Relaxed structures from a DFT study of interstitial O at the prismatic ⟨a⟩ edge dislocation in Ti (P63/mmc)

They can include metastable forms and reference structures, such as a clean host or a free molecule. Learned potentials proposed many of the starting structures, and made any amorphous part.

The defect in the dipole's cell (OTi648), relaxed in PBEsol with the first 432 atoms held:
649
Lattice="39.0903 0 0 1.3669 30.2865 0 0 0 9.1859" pbc="T T T"
Ti 35.373 1.464 0.001
Ti 38.375 1.549 0.001
Ti 20.424 1.571 0.001
Ti 2.349 1.72 0.001
Ti 17.387 1.731 0.001
Ti 5.351 1.794 0.001
Ti 8.366 1.8 0.001
Ti 11.387 1.804 0.001
Ti 14.396 1.802 0.001
Ti 24.913 3.932 0.001
Ti 27.893 3.876 0.001
Ti 30.874 3.868 0.001
Ti 33.861 3.909 0.001
Ti 21.937 4.013 0.001
Ti 36.849 3.979 0.001
Ti 0.764 4.079 0.001
Ti 18.945 4.115 0.001
Ti 3.854 4.269 0.001
Ti 6.862 4.295 0.001
Ti 9.87 4.295 0.001
Ti 12.877 4.305 0.001
Ti 15.878 4.289 0.001
Ti 26.432 6.398 0.001
Ti 29.382 6.362 0.001
Ti 32.337 6.375 0.001
Ti 35.302 6.436 0.001
Ti 23.477 6.478 0.001
Ti 38.282 6.525 0.001
Ti 2.228 6.642 0.002
Ti 20.506 6.574 0.001
Ti 17.483 6.685 0.001
Ti 5.391 6.898 0.001
Ti 8.375 6.884 0.002
Ti 11.351 6.891 0.001
Ti 14.333 6.92 0.001
Ti 27.943 8.894 0.002
Ti 30.827 8.877 0.002
Ti 33.71 8.913 0.002
Ti 25.071 8.961 0.001
Ti 36.578 9 0.001
Ti 22.211 9.059 0.001
Ti 39.423 9.109 0.001
Ti 19.377 9.171 0.001
Ti 3.113 9.296 0.001
Ti 16.602 9.344 0.001
Ti 5.839 9.607 0.001
Ti 8.523 9.632 0
Ti 11.192 9.638 0.001
Ti 13.875 9.627 0
Ti 35.054 11.508 0.001
Ti 23.729 11.575 0.001
Ti 37.869 11.627 0.001
Ti 20.923 11.703 0.001
Ti 1.561 11.802 0.001
Ti 18.141 11.864 0.001
Ti 4.327 12.024 0.001
Ti 15.372 12.058 0
Ti 7.117 12.158 0
Ti 9.85 12.176 0
Ti 12.583 12.172 0
Ti 39.161 14.312 0.001
Ti 19.621 14.385 0.001
Ti 2.85 14.49 0
Ti 16.836 14.532 0
Ti 5.649 14.619 0
Ti 14.035 14.642 0
Ti 8.451 14.713 0
Ti 11.234 14.721 0
Ti 1.383 16.986 0.001
Ti 18.288 17.035 0.001
Ti 4.19 17.102 0
Ti 15.478 17.134 0
Ti 7.008 17.199 0
Ti 12.66 17.216 0
Ti 9.834 17.254 0
Ti 2.712 19.585 0
Ti 16.933 19.626 0.001
Ti 5.546 19.679 0
Ti 8.393 19.742 0
Ti 14.098 19.705 0
Ti 11.25 19.751 0
Ti 4.048 22.139 0
Ti 6.919 22.209 0
Ti 9.806 22.24 0
Ti 12.693 22.23 0
Ti 15.567 22.177 0
Ti 2.381 24.583 0.001
Ti 17.145 24.63 0.001
Ti 5.343 24.656 0.001
Ti 8.299 24.703 0.001
Ti 11.252 24.716 0.001
Ti 14.201 24.69 0
Ti 39.858 26.967 0.001
Ti 3.774 27.076 0.001
Ti 6.763 27.138 0.001
Ti 15.732 27.129 0.001
Ti 18.709 27.059 0.001
Ti 9.754 27.17 0.001
Ti 12.748 27.167 0.001
Ti 38.268 29.313 0.001
Ti 2.236 29.48 0.001
Ti 20.234 29.476 0.001
Ti 5.241 29.573 0.001
Ti 8.236 29.614 0.001
Ti 11.249 29.623 0.001
Ti 14.257 29.614 0.001
Ti 17.243 29.571 0.001
Ti 36.899 0.769 2.298
Ti 0.867 0.935 2.298
Ti 18.854 0.921 2.297
Ti 3.864 1.004 2.298
Ti 6.856 1.041 2.298
Ti 9.875 1.048 2.298
Ti 12.889 1.037 2.298
Ti 15.872 0.995 2.297
Ti 26.385 3.129 2.298
Ti 29.379 3.104 2.298
Ti 32.376 3.125 2.298
Ti 23.403 3.187 2.298
Ti 35.368 3.178 2.298
Ti 20.412 3.292 2.297
Ti 38.373 3.281 2.298
Ti 2.346 3.454 2.298
Ti 5.339 3.489 2.298
Ti 8.357 3.471 2.298
Ti 11.383 3.473 2.298
Ti 14.395 3.491 2.297
Ti 17.376 3.454 2.297
Ti 24.949 5.619 2.298
Ti 27.9 5.572 2.298
Ti 30.854 5.567 2.298
Ti 33.814 5.604 2.298
Ti 22 5.694 2.297
Ti 36.776 5.669 2.298
Ti 0.678 5.772 2.298
Ti 19.022 5.796 2.297
Ti 3.771 5.925 2.298
Ti 6.843 5.861 2.298
Ti 9.865 5.852 2.298
Ti 12.887 5.869 2.298
Ti 15.95 5.94 2.297
Ti 29.377 8.042 2.298
Ti 23.627 8.146 2.298
Ti 26.494 8.072 2.298
Ti 32.266 8.056 2.298
Ti 35.148 8.111 2.298
Ti 20.787 8.239 2.297
Ti 38.002 8.199 2.298
Ti 1.756 8.311 2.298
Ti 7.156 8.42 2.299
Ti 9.861 8.409 2.297
Ti 12.566 8.43 2.298
Ti 17.958 8.35 2.297
Ti 4.507 8.522 2.297
Ti 15.214 8.545 2.297
Ti 27.948 10.547 2.298
Ti 30.805 10.533 2.298
Ti 25.107 10.613 2.298
Ti 33.66 10.571 2.298
Ti 22.278 10.708 2.297
Ti 36.501 10.655 2.298
Ti 19.467 10.822 2.297
Ti 39.325 10.765 2.298
Ti 3.027 10.933 2.298
Ti 8.491 11.031 2.296
Ti 11.216 11.036 2.297
Ti 16.682 10.976 2.297
Ti 5.783 11.106 2.297
Ti 13.925 11.126 2.296
Ti 37.844 13.247 2.298
Ti 20.94 13.322 2.297
Ti 1.539 13.408 2.297
Ti 18.159 13.468 2.297
Ti 4.312 13.583 2.297
Ti 15.382 13.616 2.296
Ti 7.101 13.678 2.296
Ti 9.845 13.676 2.296
Ti 12.59 13.691 2.296
Ti 39.16 15.911 2.297
Ti 2.842 16.089 2.297
Ti 16.836 16.133 2.297
Ti 5.642 16.208 2.297
Ti 14.029 16.231 2.296
Ti 8.444 16.283 2.297
Ti 11.225 16.29 2.296
Ti 1.352 18.601 2.297
Ti 4.16 18.729 2.297
Ti 18.306 18.656 2.297
Ti 6.988 18.82 2.297
Ti 12.653 18.835 2.297
Ti 15.484 18.76 2.297
Ti 9.82 18.866 2.297
Ti 2.621 21.239 2.297
Ti 5.482 21.335 2.297
Ti 16.987 21.277 2.297
Ti 8.358 21.395 2.297
Ti 11.242 21.402 2.297
Ti 14.12 21.357 2.297
Ti 3.851 23.811 2.297
Ti 15.668 23.847 2.297
Ti 6.816 23.886 2.297
Ti 9.772 23.919 2.297
Ti 12.721 23.905 2.297
Ti 2.291 26.268 2.297
Ti 5.279 26.346 2.297
Ti 17.201 26.312 2.297
Ti 8.265 26.399 2.297
Ti 11.247 26.414 2.297
Ti 14.226 26.38 2.297
Ti 39.85 28.698 2.297
Ti 3.764 28.789 2.297
Ti 6.75 28.849 2.297
Ti 15.731 28.833 2.297
Ti 18.706 28.764 2.297
Ti 9.744 28.885 2.297
Ti 12.745 28.879 2.297
Ti 35.373 1.464 4.594
Ti 38.375 1.549 4.594
Ti 20.424 1.571 4.594
Ti 2.349 1.72 4.594
Ti 17.387 1.73 4.594
Ti 5.351 1.794 4.594
Ti 8.366 1.8 4.594
Ti 11.387 1.803 4.594
Ti 14.396 1.802 4.594
Ti 24.913 3.932 4.594
Ti 27.893 3.875 4.594
Ti 30.874 3.868 4.594
Ti 33.861 3.909 4.594
Ti 21.937 4.013 4.594
Ti 36.849 3.979 4.594
Ti 0.764 4.079 4.594
Ti 18.945 4.115 4.594
Ti 3.854 4.269 4.594
Ti 6.862 4.295 4.594
Ti 9.87 4.295 4.594
Ti 12.877 4.305 4.594
Ti 15.878 4.289 4.594
Ti 26.432 6.398 4.594
Ti 29.382 6.362 4.594
Ti 32.337 6.375 4.594
Ti 35.302 6.436 4.594
Ti 23.477 6.478 4.594
Ti 38.282 6.525 4.594
Ti 2.228 6.642 4.595
Ti 20.506 6.574 4.594
Ti 17.483 6.685 4.594
Ti 5.39 6.898 4.594
Ti 8.375 6.884 4.595
Ti 11.351 6.89 4.594
Ti 14.332 6.92 4.594
Ti 27.943 8.894 4.594
Ti 30.827 8.877 4.595
Ti 33.71 8.913 4.595
Ti 25.071 8.961 4.594
Ti 36.578 9 4.594
Ti 22.211 9.059 4.594
Ti 39.423 9.109 4.594
Ti 19.377 9.171 4.594
Ti 3.113 9.296 4.594
Ti 16.602 9.344 4.594
Ti 5.839 9.607 4.594
Ti 8.523 9.632 4.593
Ti 11.192 9.638 4.594
Ti 13.875 9.628 4.593
Ti 35.054 11.508 4.594
Ti 23.729 11.575 4.594
Ti 37.869 11.626 4.594
Ti 20.923 11.703 4.594
Ti 1.561 11.802 4.594
Ti 18.142 11.864 4.594
Ti 4.327 12.024 4.593
Ti 15.372 12.058 4.593
Ti 7.117 12.158 4.593
Ti 9.85 12.176 4.593
Ti 12.583 12.172 4.593
Ti 39.161 14.313 4.594
Ti 19.621 14.385 4.594
Ti 2.85 14.49 4.593
Ti 16.836 14.532 4.593
Ti 5.649 14.619 4.593
Ti 14.035 14.642 4.593
Ti 8.451 14.714 4.593
Ti 11.234 14.721 4.593
Ti 1.383 16.986 4.594
Ti 18.288 17.035 4.594
Ti 4.19 17.102 4.593
Ti 15.478 17.134 4.593
Ti 7.008 17.199 4.593
Ti 12.66 17.216 4.593
Ti 9.834 17.254 4.593
Ti 2.712 19.585 4.593
Ti 16.933 19.626 4.593
Ti 5.546 19.679 4.593
Ti 8.393 19.742 4.593
Ti 14.098 19.705 4.593
Ti 11.25 19.751 4.593
Ti 4.048 22.139 4.593
Ti 6.919 22.209 4.593
Ti 9.806 22.24 4.593
Ti 12.693 22.23 4.593
Ti 15.567 22.177 4.593
Ti 2.381 24.582 4.593
Ti 17.145 24.63 4.593
Ti 5.343 24.656 4.594
Ti 8.299 24.703 4.593
Ti 11.252 24.716 4.593
Ti 14.201 24.69 4.593
Ti 39.858 26.967 4.594
Ti 3.774 27.076 4.594
Ti 6.763 27.138 4.594
Ti 15.732 27.129 4.594
Ti 18.709 27.059 4.594
Ti 9.754 27.17 4.594
Ti 12.748 27.167 4.594
Ti 38.268 29.313 4.594
Ti 2.236 29.48 4.594
Ti 20.234 29.476 4.594
Ti 5.241 29.573 4.594
Ti 8.236 29.614 4.594
Ti 11.249 29.623 4.594
Ti 14.257 29.615 4.594
Ti 17.243 29.571 4.594
Ti 36.899 0.769 6.89
Ti 0.867 0.935 6.891
Ti 18.854 0.92 6.89
Ti 3.864 1.004 6.89
Ti 6.856 1.041 6.891
Ti 9.875 1.048 6.891
Ti 12.889 1.037 6.89
Ti 15.872 0.995 6.89
Ti 26.385 3.129 6.891
Ti 29.379 3.104 6.891
Ti 32.376 3.125 6.891
Ti 23.403 3.187 6.89
Ti 35.368 3.178 6.891
Ti 20.412 3.292 6.89
Ti 38.373 3.281 6.891
Ti 2.346 3.454 6.891
Ti 5.339 3.489 6.891
Ti 8.357 3.471 6.891
Ti 11.383 3.473 6.891
Ti 14.395 3.491 6.89
Ti 17.376 3.454 6.89
Ti 24.949 5.619 6.891
Ti 27.901 5.572 6.891
Ti 30.854 5.567 6.891
Ti 33.814 5.604 6.891
Ti 22 5.694 6.89
Ti 36.776 5.669 6.891
Ti 0.678 5.773 6.891
Ti 19.022 5.796 6.89
Ti 3.771 5.925 6.891
Ti 6.843 5.861 6.89
Ti 9.865 5.852 6.891
Ti 12.887 5.869 6.891
Ti 15.95 5.94 6.89
Ti 29.377 8.042 6.891
Ti 23.627 8.146 6.891
Ti 26.494 8.072 6.891
Ti 32.266 8.056 6.891
Ti 35.148 8.111 6.891
Ti 20.787 8.239 6.89
Ti 38.002 8.199 6.891
Ti 1.756 8.311 6.891
Ti 7.156 8.42 6.893
Ti 9.861 8.409 6.89
Ti 12.566 8.43 6.89
Ti 17.958 8.35 6.89
Ti 4.507 8.522 6.89
Ti 15.214 8.545 6.89
Ti 27.948 10.547 6.891
Ti 30.805 10.533 6.891
Ti 25.107 10.613 6.891
Ti 33.66 10.571 6.891
Ti 22.278 10.708 6.89
Ti 36.501 10.655 6.891
Ti 19.467 10.822 6.89
Ti 39.325 10.765 6.891
Ti 3.027 10.933 6.891
Ti 8.491 11.031 6.889
Ti 11.216 11.037 6.89
Ti 16.682 10.977 6.89
Ti 5.783 11.106 6.89
Ti 13.925 11.126 6.889
Ti 37.844 13.247 6.891
Ti 20.94 13.322 6.89
Ti 1.539 13.408 6.89
Ti 18.159 13.468 6.89
Ti 4.312 13.583 6.89
Ti 15.382 13.616 6.889
Ti 7.101 13.678 6.889
Ti 9.845 13.676 6.89
Ti 12.59 13.691 6.889
Ti 39.16 15.911 6.89
Ti 2.842 16.089 6.89
Ti 16.835 16.133 6.89
Ti 5.642 16.209 6.89
Ti 14.029 16.231 6.89
Ti 8.444 16.283 6.89
Ti 11.226 16.29 6.89
Ti 1.352 18.601 6.89
Ti 4.16 18.729 6.89
Ti 18.306 18.656 6.89
Ti 6.988 18.82 6.89
Ti 12.653 18.835 6.89
Ti 15.484 18.76 6.89
Ti 9.82 18.866 6.89
Ti 2.621 21.239 6.89
Ti 5.482 21.335 6.89
Ti 16.987 21.277 6.89
Ti 8.358 21.395 6.89
Ti 11.242 21.402 6.89
Ti 14.12 21.357 6.89
Ti 3.851 23.811 6.89
Ti 15.668 23.847 6.89
Ti 6.816 23.886 6.89
Ti 9.772 23.919 6.89
Ti 12.721 23.905 6.89
Ti 2.291 26.268 6.89
Ti 5.279 26.346 6.89
Ti 17.201 26.312 6.89
Ti 8.265 26.399 6.89
Ti 11.247 26.414 6.89
Ti 14.226 26.38 6.89
Ti 39.85 28.698 6.89
Ti 3.764 28.789 6.89
Ti 6.75 28.849 6.89
Ti 15.731 28.832 6.89
Ti 18.706 28.764 6.89
Ti 9.744 28.885 6.89
Ti 12.745 28.879 6.89
Ti 26.39 1.42 0
Ti 29.39 1.388 0.003
Ti 32.389 1.413 0.001
Ti 23.408 1.484 0.001
Ti 29.387 11.414 0.001
Ti 32.225 11.429 0
Ti 26.555 11.475 -0.001
Ti 33.586 14.031 0
Ti 25.189 14.094 0
Ti 36.385 14.144 0.001
Ti 22.401 14.23 0
Ti 34.92 16.657 -0.001
Ti 23.862 16.754 0.007
Ti 37.691 16.822 0.002
Ti 21.082 16.903 0.005
Ti 33.452 19.153 0.013
Ti 25.335 19.251 0.039
Ti 36.201 19.305 0.001
Ti 38.984 19.469 0
Ti 34.727 21.743 0.002
Ti 37.461 21.932 -0.001
Ti 1.202 22.045 0
Ti 21.255 21.997 0.006
Ti 18.423 22.094 0
Ti 26.223 24.373 0.026
Ti 32.285 24.422 0.003
Ti 20.103 24.549 0.001
Ti 38.475 24.48 0.002
Ti 30.773 26.815 0.01
Ti 21.708 26.941 0.001
Ti 32.28 29.23 0.005
Ti 26.242 29.265 0.007
Ti 35.279 29.255 0.001
Ti 29.4 21.886 0.2
Ti 24.873 0.693 2.297
Ti 27.873 0.66 2.298
Ti 30.9 0.662 2.298
Ti 33.898 0.687 2.298
Ti 21.883 0.767 2.297
Ti 29.375 13.026 2.297
Ti 32.212 13.045 2.298
Ti 26.549 13.09 2.298
Ti 35.034 13.134 2.297
Ti 23.736 13.193 2.297
Ti 30.78 15.528 2.297
Ti 27.979 15.561 2.297
Ti 33.584 15.609 2.297
Ti 25.183 15.673 2.297
Ti 36.38 15.738 2.297
Ti 22.395 15.828 2.297
Ti 19.617 15.992 2.297
Ti 29.4 18.043 2.297
Ti 26.641 18.083 2.297
Ti 32.126 18.053 2.296
Ti 34.912 18.197 2.297
Ti 23.855 18.342 2.297
Ti 37.669 18.418 2.297
Ti 21.1 18.523 2.297
Ti 28.019 20.477 2.297
Ti 30.785 20.514 2.297
Ti 33.419 20.637 2.296
Ti 25.424 20.9 2.296
Ti 36.119 20.918 2.297
Ti 22.663 21.036 2.296
Ti 38.878 21.119 2.297
Ti 19.838 21.172 2.297
O 29.371 21.965 2.297
Ti 27.795 23.36 2.298
Ti 30.807 23.447 2.297
Ti 33.771 23.386 2.297
Ti 24.636 23.56 2.298
Ti 36.906 23.603 2.297
Ti 21.624 23.667 2.297
Ti 39.955 23.715 2.297
Ti 18.63 23.758 2.297
Ti 26.243 26.008 2.297
Ti 29.246 25.979 2.297
Ti 32.296 26.001 2.297
Ti 35.295 25.995 2.297
Ti 23.184 26.11 2.297
Ti 20.177 26.228 2.297
Ti 38.375 26.166 2.297
Ti 24.723 28.519 2.297
Ti 27.744 28.484 2.297
Ti 30.75 28.492 2.297
Ti 33.788 28.475 2.297
Ti 36.79 28.529 2.297
Ti 21.698 28.665 2.297
Ti 29.4 21.884 4.394
Ti 26.39 1.42 4.595
Ti 29.39 1.388 4.593
Ti 32.389 1.413 4.595
Ti 23.408 1.484 4.594
Ti 29.387 11.414 4.595
Ti 32.225 11.429 4.596
Ti 26.555 11.475 4.596
Ti 27.994 14.002 4.598
Ti 30.786 13.966 4.597
Ti 33.586 14.031 4.594
Ti 25.189 14.095 4.595
Ti 36.385 14.144 4.595
Ti 22.401 14.23 4.595
Ti 26.636 16.611 4.607
Ti 29.403 16.567 4.595
Ti 32.139 16.566 4.601
Ti 34.92 16.656 4.595
Ti 23.862 16.754 4.588
Ti 37.691 16.822 4.592
Ti 21.082 16.903 4.59
Ti 28.047 19.182 4.617
Ti 30.754 19.249 4.609
Ti 33.452 19.153 4.58
Ti 25.335 19.252 4.555
Ti 36.201 19.305 4.593
Ti 22.558 19.4 4.6
Ti 19.757 19.527 4.596
Ti 38.984 19.469 4.594
Ti 34.727 21.743 4.592
Ti 24.057 21.866 4.595
Ti 32.094 21.864 4.642
Ti 37.461 21.932 4.595
Ti 1.202 22.044 4.594
Ti 21.255 21.997 4.587
Ti 18.423 22.095 4.594
Ti 35.353 24.344 4.597
Ti 23.097 24.441 4.608
Ti 26.222 24.373 4.569
Ti 32.286 24.421 4.591
Ti 20.103 24.549 4.593
Ti 29.253 24.454 4.641
Ti 38.476 24.48 4.593
Ti 24.734 26.799 4.597
Ti 27.733 26.808 4.598
Ti 30.773 26.815 4.584
Ti 33.805 26.783 4.6
Ti 36.8 26.794 4.597
Ti 21.708 26.942 4.593
Ti 29.25 29.234 4.601
Ti 32.28 29.23 4.589
Ti 23.26 29.327 4.596
Ti 26.242 29.266 4.587
Ti 35.279 29.255 4.594
Ti 26.751 21.798 4.701
Ti 24.87 0.69 6.891
Ti 27.879 0.669 6.89
Ti 30.897 0.66 6.891
Ti 33.898 0.687 6.891
Ti 21.88 0.769 6.89
Ti 29.374 13.03 6.891
Ti 26.549 13.1 6.891
Ti 32.212 13.052 6.891
Ti 35.033 13.136 6.891
Ti 23.737 13.194 6.89
Ti 30.777 15.546 6.89
Ti 27.982 15.586 6.89
Ti 33.58 15.616 6.89
Ti 25.177 15.686 6.89
Ti 36.38 15.742 6.89
Ti 22.396 15.836 6.89
Ti 19.62 15.99 6.89
Ti 29.394 18.099 6.89
Ti 32.127 18.089 6.89
Ti 26.625 18.163 6.89
Ti 34.898 18.208 6.889
Ti 23.88 18.326 6.89
Ti 37.664 18.415 6.89
Ti 21.1 18.508 6.89
Ti 30.732 20.644 6.889
Ti 33.402 20.623 6.889
Ti 28.133 20.664 6.89
Ti 25.379 20.764 6.889
Ti 36.112 20.925 6.89
Ti 22.641 21.052 6.889
Ti 38.877 21.118 6.89
Ti 19.841 21.176 6.89
Ti 33.738 23.349 6.89
Ti 27.774 23.439 6.89
Ti 30.765 23.409 6.89
Ti 24.727 23.51 6.891
Ti 36.916 23.604 6.89
Ti 21.609 23.652 6.89
Ti 39.955 23.715 6.89
Ti 18.625 23.763 6.89
Ti 26.251 25.986 6.891
Ti 29.268 26.036 6.889
Ti 32.261 25.985 6.89
Ti 35.28 25.987 6.89
Ti 23.187 26.117 6.89
Ti 20.182 26.225 6.89
Ti 38.379 26.166 6.89
Ti 24.733 28.523 6.89
Ti 27.72 28.496 6.89
Ti 30.773 28.489 6.89
Ti 33.784 28.48 6.89
Ti 36.786 28.529 6.89
Ti 21.697 28.662 6.89
Ti 26.751 21.798 9.074
Ti 32.094 21.864 9.136
Ti 29.253 24.454 9.138
Ti 27.994 14.002 9.183
Ti 30.786 13.966 9.184
Ti 26.636 16.611 9.173
Ti 29.403 16.567 9.185
Ti 32.138 16.566 9.179
Ti 28.046 19.182 9.162
Ti 30.753 19.251 9.17
Ti 22.558 19.4 9.18
Ti 19.757 19.527 9.184
Ti 24.058 21.866 9.182
Ti 35.353 24.344 9.183
Ti 23.098 24.442 9.171
Ti 24.734 26.799 9.184
Ti 27.734 26.808 9.182
Ti 33.805 26.783 9.181
Ti 36.8 26.794 9.183
Ti 29.249 29.234 9.18
Ti 23.26 29.327 9.185

The defect in the perfect supercell (OTi256), relaxed in PBEsol with the first 40 atoms held:
257
Lattice="23.2114 0 0 11.6057 20.1017 0 0 0 9.1859" pbc="T T T"
Ti 14.507 1.675 0
Ti 14.507 6.701 0
Ti 10.155 9.213 0
Ti 18.859 9.213 0
Ti 23.212 11.726 0
Ti 26.113 11.726 0
Ti 29.014 11.726 0
Ti 24.662 14.239 0
Ti 27.564 14.239 0
Ti 26.113 16.751 0
Ti 14.507 3.35 2.297
Ti 13.056 5.863 2.297
Ti 15.958 5.863 2.297
Ti 11.606 8.376 2.297
Ti 14.507 8.376 2.297
Ti 17.409 8.376 2.297
Ti 7.254 10.888 2.297
Ti 21.761 10.888 2.297
Ti 26.113 13.401 2.297
Ti 26.113 18.427 2.297
Ti 14.507 1.675 4.593
Ti 14.507 6.701 4.593
Ti 10.155 9.213 4.593
Ti 18.859 9.213 4.593
Ti 23.212 11.726 4.593
Ti 26.113 11.726 4.593
Ti 29.014 11.726 4.593
Ti 24.662 14.239 4.593
Ti 27.564 14.239 4.593
Ti 26.113 16.751 4.593
Ti 14.507 3.35 6.889
Ti 13.056 5.863 6.889
Ti 15.958 5.863 6.889
Ti 11.606 8.376 6.889
Ti 14.507 8.376 6.889
Ti 17.409 8.376 6.889
Ti 7.254 10.888 6.889
Ti 21.761 10.888 6.889
Ti 26.113 13.401 6.889
Ti 26.113 18.427 6.889
Ti 2.903 1.679 0.036
Ti 5.822 1.686 0.021
Ti 8.71 1.676 -0.001
Ti 20.305 1.676 0
Ti 23.193 1.685 0.021
Ti 4.35 4.193 0.005
Ti 7.257 4.193 -0.001
Ti 10.158 4.19 0.001
Ti 13.058 4.189 -0.001
Ti 15.958 4.189 0
Ti 18.858 4.19 0.001
Ti 21.759 4.193 -0.001
Ti 24.666 4.191 0.005
Ti 5.805 6.701 0.001
Ti 11.607 6.702 -0.001
Ti 17.409 6.702 -0.001
Ti 23.211 6.7 0.001
Ti 26.114 6.704 0
Ti 7.255 9.215 -0.001
Ti 13.057 9.214 -0.001
Ti 15.959 9.213 -0.001
Ti 21.761 9.215 -0.001
Ti 24.663 9.213 0
Ti 27.564 9.213 0
Ti 8.705 11.726 -0.001
Ti 14.508 11.723 0.001
Ti 10.157 14.238 0.001
Ti 13.055 14.234 0
Ti 15.961 14.234 -0.001
Ti 18.859 14.238 0.001
Ti 21.762 14.239 0
Ti 30.466 14.24 0
Ti 14.507 16.732 0.022
Ti 11.602 16.751 0.005
Ti 17.414 16.752 0.005
Ti 20.314 16.75 0
Ti 23.211 16.752 0
Ti 29.016 16.752 0
Ti 31.914 16.75 0
Ti 13.054 19.263 0.04
Ti 15.962 19.263 0.037
Ti 18.863 19.26 0.006
Ti 21.762 19.266 0.001
Ti 24.664 19.264 -0.001
Ti 27.564 19.265 -0.001
Ti 30.465 19.266 0.001
Ti 33.365 19.261 0.005
Ti 1.436 0.846 2.292
Ti 4.364 0.844 2.292
Ti 7.262 0.833 2.297
Ti 10.158 0.837 2.297
Ti 13.056 0.837 2.296
Ti 15.956 0.837 2.296
Ti 18.853 0.838 2.297
Ti 21.749 0.832 2.296
Ti 8.702 3.349 2.293
Ti 11.606 3.349 2.296
Ti 17.407 3.349 2.296
Ti 20.311 3.349 2.293
Ti 2.901 3.369 2.3
Ti 5.804 3.361 2.296
Ti 23.208 3.361 2.296
Ti 4.351 5.871 2.296
Ti 7.255 5.866 2.297
Ti 10.154 5.864 2.296
Ti 18.858 5.864 2.296
Ti 21.757 5.866 2.297
Ti 24.661 5.871 2.296
Ti 5.803 8.379 2.296
Ti 8.704 8.376 2.296
Ti 20.309 8.377 2.296
Ti 23.209 8.379 2.296
Ti 26.112 8.378 2.298
Ti 10.153 10.886 2.296
Ti 13.055 10.888 2.296
Ti 15.959 10.887 2.296
Ti 18.86 10.887 2.296
Ti 24.661 10.889 2.296
Ti 27.562 10.889 2.296
Ti 8.701 13.397 2.296
Ti 11.603 13.396 2.297
Ti 14.507 13.403 2.293
Ti 17.41 13.397 2.297
Ti 20.312 13.397 2.296
Ti 23.212 13.4 2.296
Ti 29.012 13.4 2.297
Ti 10.146 15.909 2.297
Ti 13.046 15.906 2.296
Ti 15.965 15.906 2.296
Ti 18.866 15.908 2.296
Ti 21.763 15.911 2.298
Ti 24.662 15.912 2.296
Ti 27.561 15.912 2.297
Ti 30.461 15.911 2.298
Ti 11.587 18.416 2.301
Ti 14.506 18.409 2.294
Ti 17.426 18.416 2.3
Ti 20.317 18.421 2.296
Ti 23.215 18.425 2.296
Ti 29.009 18.425 2.296
Ti 31.906 18.421 2.296
Ti 2.901 1.69 4.596
Ti 5.82 1.686 4.588
Ti 8.712 1.681 4.592
Ti 11.611 1.677 4.593
Ti 17.405 1.677 4.593
Ti 20.303 1.681 4.592
Ti 23.196 1.686 4.589
Ti 4.363 4.196 4.593
Ti 7.263 4.192 4.592
Ti 10.159 4.19 4.591
Ti 13.058 4.189 4.593
Ti 15.958 4.189 4.593
Ti 18.857 4.19 4.591
Ti 21.753 4.193 4.593
Ti 24.653 4.195 4.592
Ti 5.805 6.705 4.592
Ti 8.708 6.704 4.593
Ti 11.608 6.702 4.593
Ti 17.408 6.702 4.593
Ti 20.308 6.704 4.593
Ti 23.211 6.705 4.592
Ti 26.113 6.698 4.595
Ti 7.255 9.214 4.593
Ti 13.058 9.213 4.593
Ti 15.959 9.212 4.593
Ti 21.761 9.214 4.593
Ti 24.662 9.214 4.593
Ti 27.565 9.214 4.593
Ti 8.705 11.726 4.593
Ti 11.605 11.722 4.593
Ti 14.509 11.723 4.591
Ti 17.411 11.722 4.593
Ti 20.311 11.725 4.593
Ti 10.154 14.236 4.592
Ti 13.058 14.229 4.592
Ti 15.959 14.23 4.593
Ti 18.863 14.236 4.592
Ti 21.762 14.238 4.593
Ti 30.466 14.238 4.593
Ti 11.605 16.741 4.592
Ti 14.508 16.732 4.589
Ti 17.412 16.74 4.592
Ti 20.309 16.753 4.595
Ti 23.213 16.753 4.593
Ti 29.014 16.753 4.593
Ti 31.918 16.753 4.595
Ti 13.043 19.257 4.596
Ti 15.973 19.256 4.595
Ti 18.871 19.269 4.593
Ti 21.766 19.264 4.592
Ti 24.664 19.265 4.593
Ti 27.564 19.265 4.593
Ti 30.462 19.265 4.592
Ti 33.356 19.268 4.593
Ti 1.445 0.837 6.853
Ti 4.356 0.839 6.851
Ti 7.256 0.841 6.883
Ti 10.154 0.836 6.887
Ti 13.056 0.837 6.89
Ti 15.956 0.837 6.89
Ti 18.858 0.837 6.887
Ti 21.755 0.841 6.883
Ti 2.901 3.37 6.865
Ti 5.806 3.35 6.883
Ti 8.706 3.351 6.889
Ti 11.604 3.35 6.889
Ti 17.408 3.35 6.889
Ti 20.306 3.351 6.889
Ti 23.206 3.35 6.884
Ti 4.353 5.867 6.889
Ti 7.252 5.863 6.887
Ti 10.154 5.862 6.889
Ti 18.859 5.862 6.889
Ti 21.76 5.864 6.888
Ti 24.659 5.867 6.889
Ti 5.803 8.376 6.891
Ti 8.704 8.375 6.89
Ti 20.309 8.376 6.89
Ti 23.21 8.376 6.89
Ti 26.112 8.377 6.888
Ti 10.154 10.887 6.89
Ti 13.056 10.888 6.889
Ti 15.957 10.888 6.889
Ti 18.859 10.887 6.89
Ti 24.661 10.888 6.89
Ti 27.563 10.888 6.89
Ti 8.703 13.399 6.89
Ti 11.604 13.401 6.887
Ti 14.506 13.397 6.889
Ti 17.409 13.401 6.888
Ti 20.31 13.399 6.89
Ti 23.211 13.4 6.89
Ti 29.013 13.4 6.89
Ti 10.15 15.909 6.889
Ti 13.058 15.907 6.883
Ti 15.955 15.909 6.884
Ti 18.861 15.909 6.889
Ti 21.762 15.912 6.888
Ti 24.661 15.913 6.89
Ti 27.562 15.913 6.89
Ti 30.462 15.912 6.888
Ti 11.587 18.416 6.867
Ti 14.505 18.422 6.853
Ti 17.425 18.416 6.867
Ti 20.315 18.425 6.89
Ti 23.212 18.426 6.891
Ti 29.012 18.426 6.89
Ti 31.909 18.425 6.89
O 2.901 0 8.037
Ti 11.607 1.676 9.185
Ti 17.408 1.676 9.184
Ti 8.705 6.702 9.184
Ti 20.311 6.702 9.185
Ti 11.606 11.725 9.184
Ti 17.41 11.726 9.185
Ti 20.312 11.725 9.185
